Relaxed crystal structures

W2SeS3 (P-3m1), relaxed in r2SCAN+rVV10:
{"group": "P-3m1", "cell": {"a": 3.201, "c": 25.326}, "sites": [["Se", "2d", "2/3", "1/3", 0.0646], ["W", "2d", "1/3", "2/3", 0.1322], ["S", "2d", "2/3", "1/3", 0.193], ["S", "2d", "1/3", "2/3", 0.3159], ["W", "2d", "2/3", "1/3", 0.3772], ["S", "2d", "1/3", "2/3", 0.4385]]}

WS2 (P63/mmc), relaxed in r2SCAN+rVV10:
{"group": "P6_3/mmc", "cell": {"a": 3.168, "c": 13.611}, "sites": [["W", "2c", "1/3", "2/3", 0.25], ["S", "4e", 0, 0, 0.1351]]}

MgW2S7 (C2), relaxed in r2SCAN+rVV10:
{"group": "C2", "cell": {"a": 9.059, "b": 9.909, "c": 6.25, "beta": 88.02}, "sites": [["Mg", "2a", 0, 0, 0], ["W", "4c", 0.1839, 0.365, 0.0921], ["S", "2a", 0, 0.5132, 0], ["S", "4c", 0.1013, 0.1846, 0.253], ["S", "4c", 0.307, 0.4798, 0.3186], ["S", "4c", 0.3292, 0.3196, 0.8182]]}

CdW2S7 (C2), relaxed in r2SCAN+rVV10:
{"group": "C2", "cell": {"a": 9.096, "b": 10.091, "c": 6.275, "beta": 92.88}, "sites": [["Cd", "2a", 0, 0, 0], ["W", "4c", 0.1869, 0.3663, 0.0979], ["S", "2a", 0, 0.5126, 0], ["S", "4c", 0.1077, 0.1933, 0.2619], ["S", "4c", 0.3197, 0.477, 0.3312], ["S", "4c", 0.3127, 0.3127, 0.8242]]}

BeW2S7 (C2), relaxed in r2SCAN+rVV10:
{"group": "C2", "cell": {"a": 8.956, "b": 10.091, "c": 6.069, "beta": 83.54}, "sites": [["Be", "2a", 0, 0, 0], ["W", "4c", 0.1902, 0.2866, 0.0337], ["S", "2a", 0, 0.4383, 0], ["S", "4c", 0.1118, 0.1116, 0.2307], ["S", "4c", 0.35, 0.3893, 0.2215], ["S", "4c", 0.2986, 0.2279, 0.7211]]}

BaW2S7 (C2), relaxed in r2SCAN+rVV10:
{"group": "C2", "cell": {"a": 10.226, "b": 10.965, "c": 6.078, "beta": 104.59}, "sites": [["Ba", "2a", 0, 0, 0], ["W", "4c", 0.1721, 0.3763, 0.1369], ["S", "2a", 0, 0.5157, 0], ["S", "4c", 0.1021, 0.2311, 0.3176], ["S", "4c", 0.3246, 0.4793, 0.3762], ["S", "4c", 0.2621, 0.3083, 0.8736]]}
